Relaxed surfaces of Pt2Zn3MgO8 (Cmm2)

Miller indices refer to the conventional cell with roughly a = 12.0 Å, b = 12.2 Å, c = 8.5 Å. A slab's termination, or an adsorbate's site, needn't be the most stable one. Unless it was free, the lattice is the bulk crystal's, which may come from another functional.

A (001) slab (8 Mg, 64 O, 16 Pt and 24 Zn atoms), relaxed in r2SCAN with the first 56 atoms held:
112
Lattice="8.5447 0 0 -0.1743 8.5429 0 0 0 31.3642" pbc="T T F"
Zn 6.37 2.131 11.457
Zn 2.001 6.412 11.457
O 3.074 1.162 12.322
O 1.099 3.097 12.322
O 7.271 5.446 12.322
O 5.296 7.381 12.322
Mg 3.173 3.239 12.398
O 5.199 3.278 12.448
O 3.171 5.265 12.448
Mg 5.197 5.304 12.398
O 7.582 0.943 12.507
Pt 1.06 1.082 12.455
Pt 7.31 7.461 12.455
O 0.788 7.6 12.507
Zn 4.272 0 13.487
Zn -0.087 4.271 13.487
O 1.002 1.023 14.447
O 7.368 7.52 14.447
O 5.398 1.187 14.506
O 7.294 3.121 14.506
Pt 5.285 3.194 14.486
O 3.236 3.303 14.457
O 5.134 5.24 14.457
Pt 3.086 5.349 14.486
O 1.077 5.421 14.506
O 2.972 7.356 14.506
Mg 7.462 1.06 14.623
Mg 0.908 7.483 14.623
Zn 2.11 2.153 15.682
Zn 6.261 6.39 15.682
O 5.358 3.122 16.5
O 3.012 5.421 16.5
Zn 5.364 1.039 16.581
O 7.371 1.15 16.627
Zn 7.441 3.159 16.581
Zn 0.929 5.384 16.581
O 0.999 7.393 16.627
Zn 3.006 7.504 16.581
O 3.279 1.022 16.805
O 0.955 3.299 16.805
O 7.415 5.244 16.805
O 5.091 7.521 16.805
Zn 0 0 17.5
Zn 4.185 4.271 17.485
O 5.211 0.941 18.8
Pt 3.205 1.084 18.799
O 3.052 3.115 18.823
Pt 1.019 3.227 18.799
O 7.536 3.314 18.8
O 0.835 5.229 18.8
Pt 7.352 5.316 18.799
O 5.318 5.428 18.823
Pt 5.165 7.459 18.799
O 3.159 7.602 18.8
O 1.164 1.188 18.89
O 7.206 7.355 18.89
O 5.225 3.254 7.894
O 3.146 5.29 7.894
O 7.274 1.246 7.981
O 1.098 7.297 7.981
Zn 5.366 1.173 8.137
Zn 7.307 3.155 8.137
Zn 3.222 3.289 8.146
Zn 5.148 5.254 8.146
Zn 1.063 5.389 8.137
Zn 3.005 7.37 8.137
O 3.372 1.131 8.291
O 1.062 3.394 8.291
O 7.309 5.149 8.291
O 4.999 7.412 8.291
Zn 0.001 0.001 8.366
O 5.216 0.952 10.287
Pt 3.205 1.08 10.284
O 3.019 3.081 10.293
Pt 1.014 3.227 10.284
O 7.525 3.309 10.287
O 0.845 5.234 10.287
Pt 7.356 5.317 10.285
O 5.352 5.462 10.293
Pt 5.165 7.463 10.285
O 3.155 7.591 10.287
O 1.17 1.194 10.376
O 7.201 7.349 10.377
Zn 6.368 2.128 19.907
Zn 1.998 6.41 19.907
Mg 5.174 5.281 20.84
O 3.068 1.134 20.858
O 1.072 3.09 20.858
O 5.182 3.269 20.93
O 3.163 5.248 20.93
O 7.271 5.456 20.879
O 5.306 7.381 20.879
Pt 7.328 7.479 20.942
O 7.575 0.96 20.958
Pt 1.052 1.073 20.964
Mg 3.126 3.19 20.952
O 0.805 7.593 20.958
Zn 4.205 0.067 22.174
Zn -0.019 4.205 22.174
O 0.93 0.949 22.927
O 3.257 3.324 22.93
O 5.056 5.16 22.923
Mg 7.493 1.2 23.022
Pt 5.285 3.12 22.966
Pt 3.012 5.347 22.966
Mg 1.047 7.516 23.022
O 7.467 7.62 23.004
O 5.482 1.167 23.079
O 7.281 3.143 23.149
O 1.055 5.505 23.079
O 2.993 7.344 23.149
Zn 6.253 6.382 23.364

A (001) slab (8 Mg, 64 O, 16 Pt and 24 Zn atoms), relaxed in r2SCAN with the first 56 atoms held:
112
Lattice="8.5447 0 0 -0.1743 8.5429 0 0 0 30.3052" pbc="T T F"
Zn 6.37 2.131 11.457
Zn 2.001 6.412 11.457
O 3.074 1.162 12.322
O 1.099 3.097 12.322
O 7.271 5.446 12.322
O 5.296 7.381 12.322
Mg 3.173 3.239 12.398
O 5.199 3.278 12.448
O 3.171 5.265 12.448
Mg 5.197 5.304 12.398
O 7.582 0.943 12.507
Pt 1.06 1.082 12.455
Pt 7.31 7.461 12.455
O 0.788 7.6 12.507
Zn 4.272 0 13.487
Zn -0.087 4.271 13.487
O 1.002 1.023 14.447
O 7.368 7.52 14.447
O 5.398 1.187 14.506
O 7.294 3.121 14.506
Pt 5.285 3.194 14.486
O 3.236 3.303 14.457
O 5.134 5.24 14.457
Pt 3.086 5.349 14.486
O 1.077 5.421 14.506
O 2.972 7.356 14.506
Mg 7.462 1.06 14.623
Mg 0.908 7.483 14.623
Zn 2.11 2.153 15.682
Zn 6.261 6.39 15.682
O 5.358 3.122 16.5
O 3.012 5.421 16.5
Zn 5.364 1.039 16.581
O 7.371 1.15 16.627
Zn 7.441 3.159 16.581
Zn 0.929 5.384 16.581
O 0.999 7.393 16.627
Zn 3.006 7.504 16.581
O 3.279 1.022 16.805
O 0.955 3.299 16.805
O 7.415 5.244 16.805
O 5.091 7.521 16.805
Zn 0 0 17.5
Zn 4.185 4.271 17.485
O 5.211 0.941 18.8
Pt 3.205 1.084 18.799
O 3.052 3.115 18.823
Pt 1.019 3.227 18.799
O 7.536 3.314 18.8
O 0.835 5.229 18.8
Pt 7.352 5.316 18.799
O 5.318 5.428 18.823
Pt 5.165 7.459 18.799
O 3.159 7.602 18.8
O 1.164 1.188 18.89
O 7.206 7.355 18.89
Zn 2.962 3.023 7.762
Zn 5.409 5.52 7.762
O 5.146 3.33 7.946
O 3.224 5.213 7.946
O 7.293 1.226 7.993
O 1.077 7.317 7.993
O 3.381 1.111 8.236
Zn 5.399 1.14 8.152
Zn 7.34 3.122 8.152
O 1.041 3.403 8.236
O 7.329 5.14 8.236
Zn 1.03 5.421 8.152
Zn 2.972 7.402 8.152
O 4.989 7.432 8.236
Zn 0 0 8.673
Zn 4.185 4.271 9.448
O 5.232 0.969 10.267
Pt 3.209 1.064 10.279
O 1.155 1.179 10.335
Pt 0.998 3.23 10.279
O 7.509 3.292 10.267
O 0.862 5.251 10.267
Pt 7.372 5.313 10.279
O 7.215 7.364 10.335
Pt 5.162 7.479 10.279
O 3.138 7.574 10.267
O 3.021 3.084 10.361
O 5.349 5.459 10.361
Zn 6.392 2.11 19.952
Zn 1.979 6.433 19.952
O 3.071 1.132 20.84
O 1.069 3.093 20.84
O 7.301 5.45 20.84
O 5.3 7.411 20.84
Mg 3.122 3.186 20.944
O 5.186 3.291 20.929
O 3.184 5.252 20.929
Mg 5.249 5.357 20.944
O 7.575 0.95 20.98
Pt 1.05 1.072 20.979
Pt 7.32 7.471 20.979
O 0.796 7.593 20.98
Zn 4.272 0 22.236
Zn -0.087 4.271 22.236
O 0.932 0.952 22.924
Pt 5.3 3.179 22.891
O 3.299 3.367 22.915
O 5.071 5.176 22.915
Pt 3.07 5.364 22.891
O 7.438 7.591 22.924
Mg 7.439 1.083 23.055
O 5.448 1.215 23.055
O 7.267 3.071 23.055
O 1.103 5.472 23.055
O 2.922 7.328 23.055
Mg 0.931 7.46 23.055

A (201) slab (12 Mg, 96 O, 24 Pt and 36 Zn atoms), relaxed in r2SCAN with the first 62 atoms held:
168
Lattice="12.0681 0 0 5.8947 10.5305 0 0 0 28.9349" pbc="T T F"
Zn 8.278 1.315 11.441
Zn 5.191 6.581 11.441
Zn 14.355 4.817 11.985
Zn 11.215 10.173 11.985
Mg 8.269 4.848 12.079
Pt 17.176 10.069 12.055
Zn 5.197 3.047 12.722
Zn 11.197 3.019 12.722
Zn 8.103 8.296 12.722
Zn 14.154 8.298 12.681
O 11.314 1.12 13.325
O 6.86 4.021 13.336
O 9.668 4.022 13.292
O 14.179 6.426 13.318
O 8.232 6.472 13.292
O 12.533 9.233 13.318
O 6.504 9.325 13.325
O 15.81 9.268 13.267
O 5.232 1.181 13.375
O 8.356 1.392 13.365
O 3.587 3.988 13.375
O 12.855 3.985 13.404
O 5.296 6.611 13.365
O 11.269 6.606 13.383
O 9.756 9.271 13.404
O 2.262 1.326 13.458
Mg 9.702 5.688 14.446
Pt 0.715 0.419 14.536
Pt 3.772 0.437 14.514
Zn 6.866 0.427 14.451
Mg 9.735 0.388 14.541
Pt 2.224 3.078 14.514
Pt 8.289 3.075 14.462
Pt 6.732 5.731 14.462
Pt 12.726 5.686 14.469
Zn 3.727 5.783 14.451
Mg 5.094 8.305 14.541
Pt 11.177 8.327 14.469
O 3.646 2.137 15.628
O 6.919 2.153 15.619
O 9.698 2.179 15.582
O 8.203 4.809 15.555
O 14.161 4.778 15.581
O 5.258 4.986 15.619
O 6.638 7.398 15.582
O 12.558 7.362 15.63
O 11.086 10.023 15.581
O 17.229 10.101 15.612
O 12.904 2.092 15.66
O 11.224 4.978 15.674
O 9.826 7.362 15.674
O 15.811 7.364 15.692
O 8.129 10.238 15.66
O 14.149 10.2 15.692
Zn 5.393 3.162 16.184
Zn 14.364 8.421 16.193
Zn 11.241 3.053 16.336
Zn 8.154 8.318 16.336
Zn 8.337 1.289 16.88
Zn 5.197 6.645 16.88
Mg 2.251 1.32 16.974
Pt 11.158 6.541 16.95
Pt 4.939 2.896 6.999
Mg 14.218 8.335 7.351
Zn 2.117 1.241 8.235
O 15.658 7.539 8.318
O 14.227 9.98 8.318
Zn 8.196 1.326 8.405
O 3.78 2.216 8.35
O 6.619 2.346 8.438
O 5.28 4.629 8.438
Zn 5.161 6.504 8.405
O 12.829 7.521 8.422
O 12.638 2.215 8.454
O 11.252 4.694 8.547
O 14.353 4.959 8.503
Zn 11.143 6.533 8.457
O 9.591 7.525 8.547
O 8.106 9.946 8.454
O 11.338 10.102 8.503
O 9.845 2.256 8.59
O 8.268 4.847 8.631
O 6.777 7.489 8.59
O 17.277 10.128 8.58
Zn 12.884 3.939 9.411
Zn 9.73 9.319 9.411
Mg 5.224 1.288 9.597
Pt 11.3 1.329 9.596
Mg 3.676 3.929 9.597
Pt 6.713 3.935 9.622
Pt 9.79 3.96 9.649
Pt 8.237 6.608 9.649
Pt 14.296 6.591 9.581
Pt 6.68 9.211 9.596
Mg 15.744 9.23 9.573
Pt 12.734 9.255 9.581
O 6.779 0.393 10.661
O 11.24 3.044 10.711
O 5.237 3.07 10.698
O 3.654 5.723 10.661
O 12.955 5.709 10.744
O 8.146 8.321 10.711
O 14.254 8.356 10.674
O 11.309 8.516 10.744
O 0.629 0.369 10.757
O 3.871 0.353 10.768
O 9.93 0.364 10.793
O 2.199 3.205 10.768
O 8.227 3.223 10.78
O 6.831 5.604 10.78
O 9.691 5.681 10.756
O 5.168 8.487 10.793
Zn 2.416 1.416 11.31
Zn 11.4 6.683 11.361
Zn 8.129 4.765 17.533
Zn 14.183 4.768 17.599
Zn 11.088 10.047 17.599
Zn 17.126 10.04 17.557
O 9.771 5.728 18.143
O 0.84 0.492 18.243
O 3.614 0.459 18.191
O 6.831 0.454 18.243
O 2.166 2.929 18.191
O 8.167 2.926 18.173
O 5.211 3.055 18.236
O 3.733 5.739 18.243
O 6.542 5.698 18.173
O 12.562 5.772 18.193
O 11.173 8.143 18.193
O 9.677 0.467 18.251
O 11.289 3.085 18.301
O 5.135 8.216 18.251
O 8.206 8.344 18.301
O 14.21 8.331 18.286
Pt 6.7 2.161 19.335
Zn 9.716 2.25 19.321
Pt 5.158 4.791 19.335
Zn 6.709 7.379 19.321
Pt 12.784 2.189 19.375
Mg 11.148 4.828 19.423
Mg 9.658 7.369 19.423
Pt 12.67 7.428 19.388
Pt 15.715 7.438 19.362
Pt 8.154 10.086 19.375
Pt 14.166 10.079 19.362
Mg 3.732 2.188 19.476
O 2.17 1.272 20.4
O 8.168 1.267 20.36
O 6.57 3.852 20.388
O 5.096 6.509 20.36
O 11.227 6.582 20.403
O 14.183 6.695 20.449
O 12.77 9.106 20.449
O 15.584 9.136 20.432
O 5.27 1.399 20.46
O 3.795 3.915 20.46
O 11.355 1.428 20.626
O 12.666 3.826 20.571
Zn 14.29 4.828 20.648
O 6.792 9.211 20.626
O 9.525 9.183 20.571
Zn 11.193 10.111 20.648
Zn 17.192 10.079 20.57
O 9.789 3.886 20.678
Zn 8.164 4.786 20.725
O 8.173 6.644 20.678
Zn 11.185 3.073 21.589
Zn 8.145 8.259 21.589

A (110) slab (8 Mg, 64 O, 16 Pt and 24 Zn atoms), relaxed in r2SCAN with the first 58 atoms held:
112
Lattice="8.5221 0 0 0 8.5447 0 0 0 31.4281" pbc="T T F"
Zn 7.575 2.175 11.444
Zn 3.278 6.435 11.467
O 2.102 1.251 12.435
O 4.097 3.186 12.435
O 6.419 5.493 12.428
O 8.441 7.445 12.41
Zn 4.177 1.104 12.472
Pt 2.083 3.26 12.507
Pt 6.395 7.526 12.54
O 6.396 1.009 12.627
O 0.044 3.345 12.591
O 2.053 5.308 12.616
Mg 8.516 5.371 12.552
O 4.401 7.59 12.613
Zn 1.084 0.087 13.585
Zn 5.081 4.359 13.585
O 6.396 7.71 14.543
O 4.401 1.129 14.557
Pt 6.395 1.193 14.629
Mg 8.516 3.348 14.617
O 2.053 3.411 14.553
O 0.044 5.374 14.578
O 6.419 3.226 14.741
Pt 2.083 5.459 14.662
O 4.097 5.532 14.734
O 2.102 7.468 14.735
Zn 4.177 7.615 14.697
O 8.441 1.274 14.759
Zn 3.278 2.284 15.703
Zn 7.575 6.544 15.725
O 6.487 1.338 16.668
O 8.441 3.248 16.694
O 2.102 5.573 16.669
O 4.224 7.545 16.706
Pt 0.051 1.235 16.774
O 2.044 1.177 16.833
Pt 6.395 3.38 16.772
O 4.401 3.453 16.834
Zn 4.177 5.538 16.817
Mg 2.219 7.637 16.796
O 6.396 5.385 16.915
O 0.103 7.756 16.913
Zn 5.096 0.174 17.856
Zn 1.084 4.447 17.856
O 0.103 1.137 18.799
O 6.396 3.508 18.798
Mg 2.219 1.256 18.917
Zn 4.177 3.355 18.895
O 4.401 5.44 18.878
Pt 6.395 5.514 18.94
Pt 0.051 7.659 18.938
O 2.044 7.716 18.879
O 4.224 1.348 19.006
O 2.102 3.321 19.043
O 8.441 5.645 19.018
O 6.487 7.555 19.044
Zn 7.575 2.349 19.987
Zn 3.278 6.609 20.009
O 4.508 3.39 7.563
Zn 3.271 2.141 7.906
O 4.128 7.47 8.107
O 6.53 1.204 8.183
O 2.25 5.371 8.167
Zn 4.178 5.53 8.21
O 1.994 0.958 8.317
Pt 8.494 1.119 8.32
O 8.319 3.095 8.335
Pt 6.318 3.211 8.255
Mg 2.191 7.343 8.334
O 6.215 5.195 8.393
O 0.136 7.661 8.388
Zn 5.199 0.027 9.135
Zn 1.1 4.37 9.225
O 0.125 0.957 10.276
O 4.223 1.296 10.285
O 6.428 3.35 10.251
O 4.386 5.216 10.336
Mg 2.231 1.056 10.405
Zn 4.168 3.26 10.445
Pt 6.375 5.347 10.375
Pt 0.052 7.487 10.381
O 2.045 7.563 10.395
O 2.088 3.142 10.487
O 8.422 5.497 10.461
O 6.471 7.382 10.496
O 2.143 1.499 20.967
O 4.093 3.436 21.032
O 6.388 5.68 20.963
O 8.416 7.602 20.968
Zn 4.205 1.339 21.055
O 0.038 3.511 21.131
Pt 2.081 3.482 21.056
Mg 8.431 5.508 21.089
Pt 6.39 7.69 21.075
O 4.371 7.763 21.101
O 6.426 1.162 21.181
O 1.991 5.512 21.186
Zn 5.038 4.426 22.426
Zn 1.326 0.753 22.453
O 4.457 1.136 23.083
Pt 6.433 1.428 23.13
O 2.052 3.689 23.065
O 0.081 5.536 23.14
Zn 4.194 7.775 23.146
O 6.51 7.905 23.085
Mg 8.454 3.506 23.174
Pt 2.109 5.694 23.15
O 6.43 3.373 23.286
O 4.07 5.864 23.372
O 8.429 1.52 23.478
Zn 8.344 7.424 23.452
O 1.828 7.692 23.453

A (021) slab (12 Mg, 96 O, 24 Pt and 36 Zn atoms), relaxed in r2SCAN with the first 68 atoms held:
168
Lattice="11.9601 0 0 -5.9801 10.4822 0 0 0 29.2209" pbc="T T F"
Zn 0 1.003 11.593
Zn 5.98 1.011 11.582
Zn -2.965 6.219 11.567
Zn 2.965 6.219 11.567
Pt 0 4.351 12.122
Pt -2.962 9.644 12.137
Pt 2.962 9.644 12.137
Mg 5.98 4.476 12.182
Zn 0 7.684 12.616
Zn 5.98 7.697 12.625
Zn 2.99 2.658 12.77
Zn 8.97 2.658 12.77
O -1.354 3.501 13.341
O 1.354 3.501 13.341
O 2.981 0.739 13.449
O 8.979 0.739 13.449
O 4.626 3.47 13.384
O 7.334 3.47 13.384
O 0 5.928 13.378
O -4.317 8.827 13.435
O -1.619 8.772 13.396
O 1.619 8.772 13.396
O 4.317 8.827 13.435
O 5.98 0.863 13.491
O 5.98 6.031 13.453
O -2.955 6.184 13.543
O 2.955 6.184 13.543
O 0 0.868 13.584
Zn 4.496 5.203 14.528
Zn 7.464 5.203 14.528
Pt 1.515 0.042 14.65
Pt 10.445 0.042 14.65
Pt 5.98 2.589 14.581
Zn -1.484 5.142 14.614
Zn 1.484 5.142 14.614
Pt -2.962 7.861 14.626
Pt 2.962 7.861 14.626
Mg -1.446 10.477 14.616
Mg 1.446 10.477 14.616
Mg 0 2.687 14.68
O 5.98 4.287 15.67
O 0 4.391 15.743
O -2.999 9.611 15.696
O 2.999 9.611 15.696
O 1.432 1.661 15.81
O 4.624 1.669 15.815
O 7.336 1.669 15.815
O 10.528 1.661 15.81
O 0 9.692 15.8
O 5.98 9.781 15.775
O 3.025 4.525 15.86
O 8.935 4.525 15.86
O -1.661 6.97 15.873
O 1.661 6.97 15.873
O 4.319 6.984 15.853
O 7.641 6.984 15.853
Zn 3.015 2.665 16.529
Zn 8.946 2.665 16.529
Zn 5.98 7.94 16.544
Zn 0 7.932 16.555
Pt 5.98 0.797 17.084
Mg 0 0.922 17.144
Pt -3.018 6.09 17.099
Pt 3.018 6.09 17.099
Zn 0 4.143 17.587
Zn 5.98 4.131 17.578
Zn -2.99 9.586 17.732
Zn 2.99 9.586 17.732
O 5.98 9.9 6.63
Mg 0 7.927 7.393
Pt 5.98 8.272 7.42
Zn 0 0.811 7.926
Zn -3.059 6.133 8.266
Zn 3.059 6.133 8.266
O 0 9.565 8.305
Zn 5.98 0.935 8.416
O -1.386 7.026 8.364
O 1.386 7.026 8.364
O 4.696 7.079 8.357
O 7.264 7.079 8.357
O 1.486 1.706 8.625
O 10.474 1.706 8.625
O 4.351 1.87 8.646
O 7.609 1.87 8.646
O 3.038 4.331 8.592
O 8.922 4.331 8.592
O 0 4.493 8.58
O 5.98 4.365 8.706
O -3.11 9.705 8.707
O 3.11 9.705 8.707
Mg -1.456 3.503 9.511
Mg 1.456 3.503 9.511
Pt 0 6.142 9.62
Zn -1.507 8.819 9.573
Zn 1.507 8.819 9.573
Pt 2.921 0.931 9.69
Pt 9.039 0.931 9.69
Pt 4.453 3.584 9.716
Pt 7.507 3.584 9.716
Mg 5.98 6.175 9.708
Zn -4.451 8.671 9.726
Zn 4.451 8.671 9.726
O 0 7.918 10.674
O 5.98 7.967 10.739
O 2.958 2.683 10.759
O 9.002 2.683 10.759
O 1.619 0.014 10.941
O 4.342 0.046 10.903
O 7.618 0.046 10.903
O 10.342 0.014 10.941
O 0 2.797 10.884
O 5.98 2.825 10.852
O -1.327 5.249 10.854
O 1.327 5.249 10.854
O 4.533 5.252 10.855
O 7.427 5.252 10.855
O -2.928 8.05 10.929
O 2.928 8.05 10.929
O 5.98 2.393 18.294
O 4.334 5.182 18.328
O 7.626 5.182 18.328
O -1.358 10.449 18.296
O 1.358 10.449 18.296
O 0 2.5 18.432
O -1.66 5.247 18.371
O 1.66 5.247 18.371
O -2.99 7.664 18.382
O 2.99 7.664 18.382
O -4.613 10.412 18.354
O 4.613 10.412 18.354
O 0 7.848 18.515
O 5.98 7.768 18.451
O 3.018 2.539 18.554
O 8.943 2.539 18.554
Zn 1.455 1.649 19.497
Zn 4.529 1.613 19.542
Zn 7.432 1.613 19.542
Zn 10.505 1.649 19.497
Pt 5.98 9.507 19.535
Pt 3.002 4.299 19.599
Pt 8.958 4.299 19.599
Pt -1.517 6.971 19.572
Pt 1.517 6.971 19.572
Mg 4.578 6.863 19.694
Mg 7.382 6.863 19.694
Mg 0 9.603 19.743
O 0 0.716 20.541
O 5.98 0.924 20.595
O 5.98 5.866 20.604
O -2.943 6.037 20.578
O 2.943 6.037 20.578
O 0 6.148 20.615
O -1.493 8.603 20.65
O 1.493 8.603 20.65
O -4.588 8.658 20.582
O 4.588 8.658 20.582
O 4.192 3.363 20.903
O 7.768 3.363 20.903
O -1.72 3.457 20.897
O 1.72 3.457 20.897
Zn 0 4.283 20.957
Zn 5.98 4.136 21.071
Zn -3.045 9.377 21.323
Zn 3.045 9.377 21.323
Pt 2.907 1.984 21.712
Pt 9.053 1.984 21.712
O 2.959 0.359 22.511
O 9.001 0.359 22.511
